Relaxed point defects in Zn2GaO2N (Cmc21)

Each is one defect in a periodic cell, named by the atoms that it adds and removes. Nearby atoms may have rearranged, and its site needn't be the most stable one. Unless it was free, the lattice is the bulk crystal's, which may come from another functional.

Zn in place of one O atom (Ga12N12O23Zn25, charge +3, atomic moments summing to 0.7 μB), loosely relaxed in r2SCAN:
72
Lattice="-9.6066 0 0 -4.8033 8.3852 0 0 0 -10.4587" pbc="T T T"
Zn -1.584 0.922 -10.441
O -6.331 1.863 -10.106
O -3.307 1.816 -9.856
O -8.069 4.63 -9.861
O -12.865 7.403 -9.923
O -6.359 7.404 -9.861
N -9.596 1.882 -9.778
O -11.154 4.602 -9.849
N -4.807 4.695 -9.753
N -9.615 7.514 -9.801
Zn -5.872 2.304 -8.332
Zn -12.846 7.304 -7.972
Zn -3.269 1.858 -7.851
Ga -9.748 1.975 -7.926
Zn -11.156 4.612 -7.85
Zn -8.065 4.671 -7.86
Ga -4.762 4.818 -7.873
Zn -6.387 7.425 -7.861
Ga -9.622 7.502 -7.933
O -1.605 0.971 -7.261
O -6.319 3.845 -7.271
O -3.275 3.762 -7.274
O -11.158 6.548 -7.279
O -8.095 6.59 -7.272
N -5.009 0.904 -7.173
N -9.579 3.652 -7.139
N -4.792 6.56 -7.133
Zn -7.026 0.948 -6.678
Ga -4.76 0.857 -5.216
Zn -1.58 0.925 -5.232
Ga -9.61 3.662 -5.247
Zn -6.374 3.765 -5.228
Zn -3.245 3.768 -5.24
Zn -11.14 6.501 -5.235
Zn -8.04 6.522 -5.245
Ga -4.819 6.455 -5.242
O -6.442 1.765 -4.805
O -3.275 1.844 -4.689
O -11.147 4.612 -4.654
O -8.076 4.609 -4.655
N -4.812 4.695 -4.569
O -12.853 7.328 -4.573
O -6.348 7.418 -4.646
N -9.6 7.488 -4.585
Zn -8.212 0.835 -4.516
N -9.72 1.948 -4.471
Ga -4.812 4.712 -2.683
Ga -9.602 7.478 -2.692
Zn -3.258 1.858 -2.648
Ga -9.725 1.957 -2.56
Zn -11.18 4.62 -2.625
Zn -8.097 4.639 -2.637
Zn -6.383 7.423 -2.617
Zn -6.369 1.863 -2.532
Zn -12.853 7.311 -2.498
O -8.109 0.943 -2.135
O -6.372 3.768 -2.101
N -4.808 0.859 -2.026
O -1.601 0.948 -1.987
O -3.282 3.755 -2.044
O -11.125 6.53 -2.038
O -8.079 6.539 -2.047
N -9.628 3.689 -1.886
N -4.856 6.437 -1.917
Ga -4.77 0.825 -0.155
Zn -8.058 0.925 -0.05
Zn -6.378 3.868 -0.124
Ga -9.6 3.678 -0.012
Zn -3.252 3.746 -0.029
Ga -4.839 6.444 -0.042
Zn -11.129 6.498 -0.034
Zn -8.064 6.541 -0.034

Zn in place of one N atom (Ga12N11O24Zn25, charge +1), loosely relaxed in r2SCAN:
72
Lattice="-9.6066 0 0 -4.8033 8.3852 0 0 0 -10.4587" pbc="T T T"
O -11.069 4.632 -9.935
O -8.011 4.707 -9.897
O -6.345 7.373 -9.854
O -12.844 7.459 -9.886
O -6.353 1.869 -9.841
O -3.242 1.865 -9.845
N -4.75 4.716 -9.776
N -9.602 7.551 -9.767
Zn -9.546 1.838 -9.645
Zn -11.134 4.571 -7.886
Zn -8.103 4.564 -7.866
Ga -4.799 4.71 -7.891
Ga -9.624 7.501 -7.876
Zn -6.405 1.828 -7.781
Zn -3.277 1.824 -7.79
Zn -12.859 7.412 -7.828
Zn -6.402 7.384 -7.815
Ga -9.738 1.649 -7.403
O -3.258 3.744 -7.285
O -6.351 3.757 -7.292
O -11.149 6.497 -7.306
O -8.115 6.489 -7.287
N -4.843 0.858 -7.15
N -9.63 3.547 -7.161
N -4.816 6.455 -7.162
O -8.013 0.878 -7.085
O -1.759 0.81 -6.979
Ga -4.814 0.877 -5.269
Ga -9.616 3.674 -5.254
Zn -6.336 3.767 -5.278
Zn -3.261 3.757 -5.267
Ga -4.811 6.448 -5.277
Zn -11.143 6.556 -5.284
Zn -8.075 6.561 -5.275
Zn -8.011 0.928 -5.081
Zn -1.638 0.91 -5.007
O -11.165 4.642 -4.718
O -8.055 4.633 -4.735
O -12.866 7.378 -4.65
N -9.625 1.906 -4.551
O -6.326 1.868 -4.636
O -3.32 1.865 -4.59
O -6.358 7.361 -4.602
N -4.799 4.712 -4.539
N -9.613 7.522 -4.538
Zn -6.297 1.931 -2.658
Ga -9.601 1.998 -2.662
Zn -11.204 4.73 -2.71
Zn -7.982 4.729 -2.74
Ga -4.794 4.758 -2.661
Zn -12.866 7.407 -2.671
Ga -9.61 7.563 -2.656
Zn -3.29 1.912 -2.603
Zn -6.338 7.429 -2.619
O -8.042 0.991 -2.146
N -9.592 3.817 -2.145
O -1.531 1.015 -2.018
O -6.341 3.816 -2.034
O -3.243 3.813 -2.039
O -11.15 6.615 -2.021
O -8.062 6.613 -2.039
N -4.813 0.918 -1.884
N -4.792 6.497 -1.907
Zn -7.683 0.782 -0.273
Ga -9.485 3.843 -0.29
Zn -1.847 0.74 -0.112
Ga -4.797 0.916 0.001
Zn -6.326 3.8 -0.013
Zn -3.192 3.792 -0.026
Zn -11.119 6.54 -0.007
Ga -4.78 6.459 -0.028
Zn -8.079 6.57 -0.025

Zn in place of one N atom (Ga12N11O24Zn25, charge +3), loosely relaxed in r2SCAN:
72
Lattice="-9.6066 0 0 -4.8033 8.3852 0 0 0 -10.4587" pbc="T T T"
Zn -8.084 6.49 -10.45
Zn -11.138 6.501 -10.444
O -6.368 1.834 -9.916
O -3.257 1.823 -9.938
O -11.117 4.547 -9.881
O -8.091 4.55 -9.88
O -12.875 7.475 -9.912
O -6.316 7.488 -9.912
N -4.796 4.734 -9.768
N -9.604 7.496 -9.776
Zn -9.715 1.312 -9.156
Zn -6.367 1.866 -7.875
Zn -3.249 1.864 -7.897
Zn -11.167 4.647 -7.856
Zn -8.042 4.637 -7.86
Ga -4.796 4.723 -7.887
Zn -12.848 7.413 -7.859
Zn -6.37 7.393 -7.854
Ga -9.609 7.528 -7.897
O -1.395 1.048 -7.586
O -8.172 1.024 -7.49
O -6.347 3.77 -7.276
O -3.247 3.759 -7.284
O -11.154 6.578 -7.279
O -8.062 6.572 -7.285
N -4.801 0.903 -7.203
N -4.801 6.482 -7.18
N -9.605 3.824 -7.031
Ga -9.59 1.998 -6.758
Ga -4.796 0.882 -5.322
Zn -6.338 3.796 -5.267
Zn -3.25 3.796 -5.273
Ga -4.789 6.449 -5.302
Zn -11.148 6.58 -5.267
Zn -8.062 6.575 -5.272
Ga -9.6 3.948 -5.123
Zn -7.905 0.896 -5.001
Zn -1.659 0.904 -4.928
O -6.303 1.879 -4.668
O -3.281 1.873 -4.685
N -9.588 1.97 -4.735
O -12.871 7.414 -4.654
O -6.335 7.408 -4.686
O -11.197 4.696 -4.563
O -8.004 4.697 -4.56
N -4.793 4.728 -4.551
N -9.6 7.536 -4.556
Ga -9.594 1.921 -2.74
Zn -3.346 1.91 -2.672
Ga -4.798 4.725 -2.671
Zn -6.37 7.318 -2.673
Ga -9.606 7.513 -2.666
Zn -6.286 1.894 -2.642
Zn -12.837 7.348 -2.632
Zn -8.029 4.644 -2.547
Zn -11.18 4.651 -2.548
O -1.554 0.954 -2.261
O -8.055 0.962 -2.195
N -9.606 3.618 -1.955
O -6.327 3.768 -2.026
O -3.268 3.765 -2.028
O -11.131 6.559 -2.002
O -8.072 6.558 -2.006
N -4.801 0.867 -1.926
N -4.804 6.468 -1.936
Zn -1.889 0.79 -0.365
Zn -7.858 0.879 -0.25
Ga -9.601 3.597 -0.063
Ga -4.794 6.459 -0.061
Ga -4.828 0.851 -0.044
Zn -6.324 3.765 -0.014
Zn -3.27 3.761 -0.019

Zn in place of one N atom (Ga12N11O24Zn25, charge +5), loosely relaxed in r2SCAN:
72
Lattice="-9.6066 0 0 -4.8033 8.3852 0 0 0 -10.4587" pbc="T T T"
Ga -4.755 0.881 -10.434
Zn -11.144 6.571 -10.433
Zn -8.012 6.555 -10.446
O -6.333 1.842 -9.869
O -11.083 4.446 -9.868
O -8.055 4.592 -9.899
O -12.864 7.442 -9.875
O -6.307 7.454 -9.878
O -3.046 1.887 -9.832
N -4.787 4.719 -9.77
N -9.572 7.501 -9.743
Zn -11.073 2.724 -8.742
Zn -8.084 4.587 -7.865
Ga -4.837 4.727 -7.894
Zn -12.904 7.431 -7.851
Zn -6.391 7.398 -7.852
Ga -9.592 7.511 -7.858
Zn -6.381 1.865 -7.842
Zn -3.436 1.817 -7.6
Zn -11.227 4.859 -7.581
O -1.559 1.017 -7.419
N -9.721 3.579 -7.303
O -3.24 3.748 -7.305
O -6.376 3.759 -7.289
O -8.09 6.502 -7.286
O -7.973 0.893 -7.168
N -4.826 6.471 -7.172
O -11.167 6.668 -7.213
N -4.914 0.827 -7.093
Ga -9.527 1.735 -6.867
Ga -9.643 3.787 -5.261
Zn -6.343 3.751 -5.278
Ga -4.819 6.45 -5.293
Zn -8.089 6.563 -5.273
Ga -4.845 0.851 -5.209
Zn -3.31 3.778 -5.231
Zn -11.16 6.625 -5.181
Zn -1.697 0.88 -5.056
Zn -7.859 0.849 -5.044
N -9.6 1.902 -4.781
O -3.299 1.863 -4.684
O -8.079 4.629 -4.748
O -11.187 4.662 -4.729
O -6.371 7.396 -4.683
O -6.31 1.877 -4.57
N -4.836 4.725 -4.554
O -12.897 7.376 -4.602
N -9.593 7.511 -4.473
Ga -9.575 1.889 -2.794
Zn -7.968 4.657 -2.752
Zn -3.302 1.887 -2.68
Zn -11.213 4.672 -2.718
Ga -4.821 4.738 -2.681
Zn -6.358 7.335 -2.692
Zn -6.266 1.884 -2.581
Zn -12.849 7.352 -2.616
Ga -9.575 7.507 -2.594
O -1.519 0.969 -2.203
O -8.062 0.973 -2.108
N -9.596 3.663 -2.129
O -3.255 3.775 -2.09
O -6.348 3.776 -2.033
O -11.121 6.53 -1.969
O -8.051 6.514 -1.996
N -4.748 0.879 -1.85
N -4.811 6.469 -1.918
Zn -1.864 0.675 -0.354
Ga -9.528 4.088 -0.37
Zn -7.675 0.742 -0.236
Zn -3.326 3.8 -0.138
Zn -6.308 3.764 -0.045
Ga -4.794 6.452 -0.049

Zn in place of one N atom (Ga12N11O24Zn25, charge -1), loosely relaxed in r2SCAN:
72
Lattice="-9.6066 0 0 -4.8033 8.3852 0 0 0 -10.4587" pbc="T T T"
Zn -3.194 3.72 -10.451
Ga -9.49 3.675 -10.448
Zn -6.337 3.749 -10.442
O -6.388 1.797 -9.898
O -3.221 1.779 -9.91
O -11.101 4.597 -9.851
O -12.809 7.347 -9.868
Zn -9.634 1.469 -9.765
O -7.995 4.668 -9.818
N -4.75 4.676 -9.786
O -6.427 7.213 -9.849
N -9.623 7.518 -9.779
Zn -3.213 1.843 -7.851
Ga -4.79 4.742 -7.905
Ga -9.606 7.539 -7.891
Zn -6.343 7.536 -7.853
Zn -6.401 1.864 -7.841
Zn -11.139 4.661 -7.82
Zn -8.063 4.673 -7.804
Zn -12.878 7.521 -7.833
Ga -9.658 2.014 -7.581
O -6.332 3.79 -7.276
O -3.251 3.776 -7.278
O -11.159 6.599 -7.281
O -8.063 6.605 -7.261
N -4.814 0.915 -7.208
N -4.807 6.49 -7.191
O -8.029 1.001 -7.112
O -1.626 0.982 -7.031
N -9.603 3.802 -6.974
Ga -4.81 0.904 -5.325
Zn -6.353 3.798 -5.263
Zn -3.245 3.786 -5.263
Ga -4.809 6.463 -5.314
Zn -11.151 6.57 -5.269
Zn -8.064 6.577 -5.258
Zn -8.061 0.99 -5.113
Zn -1.57 0.983 -5.06
Ga -9.608 3.74 -5.113
O -6.319 1.888 -4.686
O -3.321 1.887 -4.66
O -12.877 7.414 -4.689
O -6.341 7.402 -4.666
O -11.188 4.689 -4.586
O -8.027 4.685 -4.586
N -9.615 7.554 -4.56
N -4.797 4.735 -4.543
N -9.61 1.976 -4.449
Zn -6.298 1.912 -2.701
Zn -3.335 1.9 -2.674
Ga -4.794 4.729 -2.657
Zn -12.871 7.36 -2.706
Zn -6.353 7.358 -2.686
Ga -9.622 7.544 -2.675
Zn -8.041 4.648 -2.586
Zn -11.162 4.656 -2.579
Ga -9.622 1.927 -2.545
O -7.981 0.932 -2.279
O -1.652 0.93 -2.257
O -6.328 3.778 -2.016
O -3.261 3.774 -2.019
O -11.149 6.584 -2.023
O -8.088 6.582 -2.049
N -4.827 0.892 -1.914
N -9.606 3.717 -1.898
N -4.8 6.466 -1.92
Zn -7.761 0.687 -0.364
Zn -1.812 0.59 -0.314
Ga -4.806 0.876 -0.03
Ga -4.802 6.446 -0.026
Zn -11.116 6.47 0
Zn -8.129 6.494 -0.029

Zn in place of one N atom (Ga12N11O24Zn25, charge -3), relaxed in r2SCAN:
72
Lattice="-9.6066 0 0 -4.8033 8.3852 0 0 0 -10.4587" pbc="T T T"
Ga -9.765 3.598 -10.446
Zn -6.452 3.73 -10.436
Zn -3.297 3.768 -10.437
O -6.284 1.827 -9.879
O -3.356 1.865 -9.865
O -8.156 4.596 -9.858
O -12.769 7.137 -9.855
O -6.424 7.342 -9.895
Zn -9.593 1.45 -9.757
O -11.23 4.678 -9.842
N -4.886 4.704 -9.796
N -9.583 7.508 -9.786
Zn -6.392 1.843 -7.861
Zn -3.175 1.857 -7.856
Zn -8.078 4.661 -7.859
Ga -4.819 4.765 -7.92
Ga -9.595 7.542 -7.899
Zn -12.879 7.572 -7.893
Zn -6.328 7.567 -7.884
Zn -11.135 4.656 -7.837
Ga -9.503 1.983 -7.619
O -6.345 3.79 -7.27
O -3.27 3.802 -7.285
O -11.142 6.6 -7.276
O -8.042 6.597 -7.28
N -4.778 0.914 -7.198
N -4.799 6.512 -7.193
O -1.556 1.016 -7.057
O -7.938 0.968 -6.956
N -9.596 3.783 -6.989
Ga -4.789 0.897 -5.324
Zn -6.357 3.781 -5.268
Zn -3.253 3.788 -5.282
Ga -4.789 6.469 -5.319
Zn -11.144 6.573 -5.28
Zn -8.04 6.566 -5.279
Zn -1.521 0.99 -5.081
Ga -9.596 3.722 -5.129
Zn -8.014 0.972 -5.004
O -3.289 1.888 -4.681
O -6.327 7.404 -4.677
O -6.263 1.893 -4.633
O -11.184 4.677 -4.619
O -8.025 4.68 -4.587
N -4.803 4.735 -4.556
O -12.861 7.379 -4.64
N -9.591 7.541 -4.571
N -9.58 1.98 -4.422
Zn -3.326 1.908 -2.694
Ga -4.824 4.732 -2.667
Zn -6.357 7.369 -2.678
Ga -9.593 7.525 -2.685
Zn -6.292 1.887 -2.635
Zn -11.179 4.626 -2.617
Zn -8.065 4.633 -2.573
Zn -12.858 7.356 -2.642
Ga -9.594 1.9 -2.502
O -7.949 0.904 -2.267
O -1.654 0.922 -2.319
O -11.117 6.551 -2.063
O -8.075 6.56 -2.053
O -6.345 3.773 -2.027
O -3.29 3.782 -2.032
N -4.787 0.867 -1.924
N -9.625 3.711 -1.908
N -4.813 6.458 -1.928
Zn -1.857 0.859 -0.315
Zn -7.764 0.655 -0.214
Ga -4.803 0.866 -0.036
Zn -11.069 6.494 -0.045
Zn -8.08 6.466 -0.013
Ga -4.824 6.481 -0.029

Zn in place of one N atom (Ga12N11O24Zn25, charge +2, atomic moments summing to 0.6 μB), loosely relaxed in r2SCAN:
72
Lattice="-9.6066 0 0 -4.8033 8.3852 0 0 0 -10.4587" pbc="T T T"
Zn -8.094 6.482 -10.455
Zn -11.128 6.489 -10.449
O -6.375 1.832 -9.922
O -3.256 1.82 -9.946
O -11.107 4.551 -9.883
O -8.076 4.565 -9.875
O -12.859 7.444 -9.921
O -6.344 7.428 -9.917
N -4.786 4.721 -9.773
N -9.608 7.502 -9.778
Zn -9.712 1.3 -9.168
Zn -6.373 1.869 -7.882
Zn -3.247 1.864 -7.903
Zn -11.157 4.646 -7.864
Zn -8.041 4.645 -7.864
Ga -4.792 4.726 -7.892
Zn -12.852 7.416 -7.874
Zn -6.37 7.402 -7.871
Ga -9.61 7.531 -7.899
O -1.405 1.05 -7.586
O -8.169 1.022 -7.481
O -6.343 3.771 -7.278
O -3.243 3.761 -7.285
O -11.154 6.578 -7.28
O -8.064 6.579 -7.28
N -4.804 0.909 -7.205
N -4.803 6.484 -7.18
N -9.598 3.825 -7.022
Ga -9.6 1.992 -6.759
Ga -4.8 0.887 -5.324
Zn -6.339 3.801 -5.27
Zn -3.247 3.798 -5.276
Ga -4.792 6.453 -5.303
Zn -11.15 6.583 -5.269
Zn -8.059 6.583 -5.272
Ga -9.599 3.948 -5.117
Zn -7.911 0.9 -5.012
Zn -1.664 0.91 -4.935
O -6.307 1.884 -4.667
O -3.29 1.879 -4.676
N -9.591 1.976 -4.724
O -12.872 7.417 -4.652
O -6.334 7.413 -4.675
O -11.199 4.701 -4.564
O -8.002 4.703 -4.562
N -4.792 4.73 -4.554
N -9.604 7.542 -4.56
Ga -9.598 1.93 -2.732
Zn -3.344 1.911 -2.661
Ga -4.795 4.726 -2.673
Zn -6.371 7.324 -2.66
Ga -9.609 7.518 -2.67
Zn -6.295 1.898 -2.642
Zn -12.84 7.351 -2.631
Zn -8.032 4.646 -2.545
Zn -11.172 4.651 -2.546
O -1.558 0.956 -2.251
O -8.058 0.962 -2.193
O -6.326 3.772 -2.027
O -3.265 3.77 -2.03
O -11.131 6.563 -2.01
O -8.079 6.562 -2.017
N -4.808 0.871 -1.928
N -9.603 3.626 -1.945
N -4.802 6.465 -1.935
Zn -1.86 0.768 -0.336
Zn -7.871 0.863 -0.244
Ga -4.798 6.451 -0.058
Ga -4.83 0.854 -0.047
Ga -9.578 3.565 -0.038
Zn -6.33 3.769 -0.011
Zn -3.25 3.761 -0.018

Zn in place of one N atom (Ga12N11O24Zn25, charge +4, atomic moments summing to 0.7 μB), loosely relaxed in r2SCAN:
72
Lattice="-9.6066 0 0 -4.8033 8.3852 0 0 0 -10.4587" pbc="T T T"
Ga -4.781 0.872 -10.448
Zn -11.154 6.561 -10.442
O -6.363 1.845 -9.873
O -11.124 4.534 -9.861
O -8.076 4.601 -9.922
O -12.887 7.457 -9.872
O -6.341 7.453 -9.895
O -3.13 1.866 -9.838
N -4.811 4.728 -9.756
N -9.596 7.504 -9.748
Zn -10.702 2.497 -8.917
Zn -8.082 4.603 -7.889
Ga -4.848 4.744 -7.876
Zn -6.388 7.413 -7.868
Ga -9.599 7.505 -7.865
Zn -6.352 1.864 -7.84
Zn -11.246 4.751 -7.753
Zn -12.871 7.405 -7.843
Zn -3.384 1.874 -7.746
O -1.507 1.037 -7.467
N -9.682 3.58 -7.282
O -6.384 3.762 -7.283
O -3.285 3.775 -7.267
O -8.078 6.511 -7.29
N -4.83 6.494 -7.161
O -11.147 6.581 -7.236
N -4.843 0.85 -7.126
O -7.933 0.873 -7.14
Ga -9.484 1.736 -6.828
Ga -9.648 3.807 -5.272
Zn -6.353 3.767 -5.272
Ga -4.821 6.457 -5.281
Zn -8.091 6.567 -5.275
Ga -4.822 0.869 -5.244
Zn -3.309 3.782 -5.237
Zn -11.159 6.589 -5.213
Zn -7.836 0.839 -5.021
Zn -1.701 0.9 -5.02
N -9.591 1.905 -4.78
O -11.189 4.649 -4.688
O -8.085 4.639 -4.722
O -6.374 7.409 -4.676
O -6.295 1.887 -4.581
O -3.299 1.872 -4.647
O -12.889 7.37 -4.594
N -4.839 4.73 -4.545
N -9.61 7.522 -4.503
Ga -9.583 1.906 -2.794
Zn -11.212 4.673 -2.672
Zn -8.004 4.666 -2.709
Ga -4.821 4.742 -2.67
Zn -6.369 7.349 -2.673
Zn -6.285 1.889 -2.579
Zn -3.312 1.898 -2.635
Zn -12.857 7.365 -2.597
Ga -9.602 7.519 -2.617
O -1.524 0.976 -2.197
O -8.076 0.982 -2.1
N -9.606 3.662 -2.101
O -6.357 3.785 -2.036
O -3.267 3.786 -2.047
O -11.138 6.546 -1.985
O -8.069 6.537 -2.028
N -4.776 0.881 -1.864
N -4.82 6.475 -1.912
Zn -1.756 0.758 -0.299
Ga -9.558 3.856 -0.272
Zn -7.811 0.816 -0.175
Zn -3.316 3.793 -0.068
Zn -6.329 3.771 -0.04
Zn -8.059 6.546 -0.02
Ga -4.814 6.459 -0.041

Zn in place of one N atom (Ga12N11O24Zn25, charge -2, atomic moments summing to 0.7 μB), relaxed in r2SCAN:
72
Lattice="-9.6066 0 0 -4.8033 8.3852 0 0 0 -10.4587" pbc="T T T"
Zn -6.391 3.747 -10.437
Zn -3.239 3.74 -10.441
O -6.317 1.821 -9.885
O -3.308 1.824 -9.886
O -12.789 7.247 -9.871
O -6.428 7.266 -9.869
Zn -9.624 1.48 -9.751
O -11.16 4.635 -9.847
O -8.074 4.637 -9.846
N -4.811 4.689 -9.79
N -9.61 7.51 -9.784
Zn -3.188 1.845 -7.855
Zn -6.388 1.857 -7.853
Ga -4.801 4.757 -7.912
Zn -12.877 7.544 -7.863
Ga -9.601 7.541 -7.897
Zn -6.33 7.559 -7.87
Zn -11.13 4.653 -7.827
Zn -8.069 4.668 -7.84
Ga -9.563 1.985 -7.599
O -6.336 3.792 -7.274
O -3.258 3.788 -7.284
O -11.148 6.595 -7.279
O -8.051 6.602 -7.274
N -4.792 0.913 -7.201
N -4.801 6.503 -7.188
O -7.963 0.978 -7.021
O -1.588 1.003 -7.033
N -9.592 3.785 -6.983
Ga -4.801 0.899 -5.324
Zn -6.352 3.786 -5.266
Zn -3.249 3.784 -5.276
Ga -4.797 6.465 -5.313
Zn -11.148 6.57 -5.277
Zn -8.054 6.57 -5.273
Zn -8.034 0.978 -5.061
Zn -1.547 0.983 -5.064
Ga -9.599 3.728 -5.121
O -6.289 1.889 -4.651
O -3.307 1.887 -4.671
O -12.867 7.396 -4.661
O -6.335 7.397 -4.671
O -11.186 4.679 -4.609
O -8.023 4.681 -4.591
N -4.797 4.732 -4.55
N -9.604 7.545 -4.568
N -9.591 1.975 -4.433
Zn -6.307 1.899 -2.66
Zn -3.339 1.903 -2.687
Ga -4.809 4.73 -2.663
Zn -12.871 7.367 -2.674
Zn -6.359 7.361 -2.681
Ga -9.612 7.533 -2.683
Zn -11.179 4.642 -2.606
Zn -8.051 4.644 -2.585
Ga -9.622 1.915 -2.522
O -1.665 0.921 -2.304
O -7.976 0.922 -2.238
O -11.14 6.569 -2.05
O -8.087 6.571 -2.054
O -6.337 3.778 -2.02
O -3.277 3.775 -2.024
N -4.815 0.877 -1.922
N -9.618 3.723 -1.917
N -4.809 6.461 -1.924
Zn -7.766 0.692 -0.259
Zn -1.839 0.729 -0.315
Ga -4.806 0.867 -0.036
Ga -9.615 3.64 0
Zn -11.096 6.478 -0.03
Zn -8.106 6.487 -0.023
Ga -4.819 6.461 -0.027

Zn in place of one Ga atom (Ga11N12O24Zn25, charge -1), relaxed in r2SCAN:
72
Lattice="-9.6066 0 0 -4.8033 8.3852 0 0 0 -10.4587" pbc="T T T"
Zn -8.057 0.952 -10.451
Zn -1.539 0.952 -10.455
Zn -3.242 3.741 -10.458
Zn -11.15 6.541 -10.457
Zn -8.053 6.537 -10.456
O -6.335 1.827 -9.882
O -3.265 1.825 -9.881
O -11.147 4.628 -9.884
O -8.059 4.622 -9.883
O -12.863 7.406 -9.882
O -6.344 7.408 -9.884
N -9.601 1.907 -9.832
N -4.797 4.707 -9.774
N -9.6 7.506 -9.765
Zn -9.613 1.94 -7.884
Ga -4.801 4.72 -7.886
Ga -9.604 7.516 -7.873
Zn -6.372 1.829 -7.843
Zn -3.239 1.829 -7.845
Zn -11.146 4.628 -7.847
Zn -8.07 4.62 -7.848
Zn -12.87 7.454 -7.844
Zn -6.35 7.451 -7.842
O -6.337 3.762 -7.269
O -3.266 3.76 -7.27
O -11.152 6.562 -7.271
O -8.061 6.555 -7.27
O -7.989 0.918 -7.229
N -4.805 0.88 -7.153
O -1.62 0.918 -7.229
N -4.805 6.46 -7.155
N -9.61 3.739 -7.115
Ga -4.799 0.872 -5.269
Zn -8.065 0.965 -5.265
Zn -1.53 0.966 -5.266
Ga -9.604 3.673 -5.263
Zn -11.155 6.546 -5.255
Zn -8.046 6.542 -5.254
Ga -4.8 6.459 -5.268
Zn -6.352 3.748 -5.247
Zn -3.242 3.746 -5.248
O -6.337 1.835 -4.64
O -3.263 1.833 -4.639
O -11.159 4.637 -4.63
O -8.048 4.632 -4.628
O -12.868 7.415 -4.641
O -6.338 7.418 -4.642
N -9.601 1.925 -4.519
N -4.797 4.708 -4.542
N -9.6 7.505 -4.544
Ga -4.802 4.718 -2.656
Ga -9.604 7.515 -2.657
Zn -6.357 1.836 -2.623
Zn -3.255 1.834 -2.624
Ga -9.606 1.929 -2.634
Zn -11.163 4.641 -2.619
Zn -8.055 4.636 -2.618
Zn -12.864 7.431 -2.625
Zn -6.353 7.432 -2.625
O -8.057 0.957 -2.043
O -1.549 0.961 -2.044
O -6.34 3.759 -2.03
O -3.264 3.755 -2.031
O -11.147 6.563 -2.03
O -8.064 6.557 -2.031
N -4.806 0.873 -1.922
N -9.61 3.688 -1.929
N -4.805 6.462 -1.924
Ga -4.8 0.866 -0.033
Ga -9.604 3.647 -0.035
Zn -6.353 3.742 0.001
Ga -4.8 6.457 -0.034

Ga in place of one O atom (Ga13N12O23Zn24, charge +1), loosely relaxed in r2SCAN:
72
Lattice="-9.6066 0 0 -4.8033 8.3852 0 0 0 -10.4587" pbc="T T T"
O -6.326 1.882 -10.075
O -12.868 7.4 -9.991
N -9.612 1.938 -9.859
O -3.283 1.851 -9.863
O -11.172 4.628 -9.872
O -8.084 4.667 -9.874
O -6.367 7.444 -9.858
N -9.604 7.541 -9.782
N -4.803 4.723 -9.738
Zn -6.296 2.082 -8.148
Zn -12.839 6.998 -8.108
Ga -9.464 1.941 -7.973
Zn -11.148 4.531 -7.86
Zn -8.084 4.711 -7.854
Ga -4.821 4.715 -7.852
Ga -9.612 7.542 -7.908
Zn -3.262 1.83 -7.847
Zn -6.336 7.476 -7.844
O -1.495 1.017 -7.309
O -3.28 3.746 -7.271
O -6.373 3.824 -7.259
O -11.117 6.485 -7.328
O -8.066 6.631 -7.276
N -4.963 0.936 -7.186
N -9.572 3.66 -7.162
N -4.794 6.483 -7.138
Ga -7.55 0.613 -6.737
Ga -4.845 0.899 -5.258
Zn -1.512 0.964 -5.283
Ga -9.588 3.648 -5.273
Zn -6.387 3.762 -5.226
Zn -3.254 3.75 -5.238
Ga -4.785 6.451 -5.233
Zn -11.195 6.557 -5.243
Zn -8.055 6.566 -5.249
O -3.255 1.815 -4.719
O -11.141 4.612 -4.697
O -8.08 4.651 -4.665
O -6.334 7.433 -4.686
N -4.821 4.688 -4.564
N -9.621 7.518 -4.586
Zn -8.026 0.809 -4.477
N -9.618 1.925 -4.491
O -6.302 1.903 -4.535
O -12.883 7.191 -4.373
Zn -3.25 1.859 -2.693
Zn -11.181 4.644 -2.682
Zn -8.083 4.667 -2.652
Ga -4.828 4.725 -2.683
Ga -9.604 7.52 -2.697
Zn -6.38 7.458 -2.665
Ga -9.684 1.976 -2.594
Zn -6.303 1.909 -2.505
Zn -12.867 7.308 -2.401
O -8.078 0.957 -2.131
O -3.281 3.771 -2.06
O -8.073 6.573 -2.058
N -4.767 0.872 -1.968
O -1.578 0.973 -2.026
O -6.379 3.81 -2.039
O -11.101 6.538 -2.024
N -9.629 3.725 -1.931
N -4.904 6.442 -1.904
Ga -4.763 0.87 -0.098
Zn -8.06 0.969 -0.054
Ga -9.616 3.708 -0.055
Zn -6.375 3.851 -0.052
Zn -1.578 0.97 -0.001
Zn -3.269 3.761 -0.038
Ga -4.886 6.448 -0.046
Zn -11.086 6.512 -0.04
Zn -8.061 6.574 -0.042
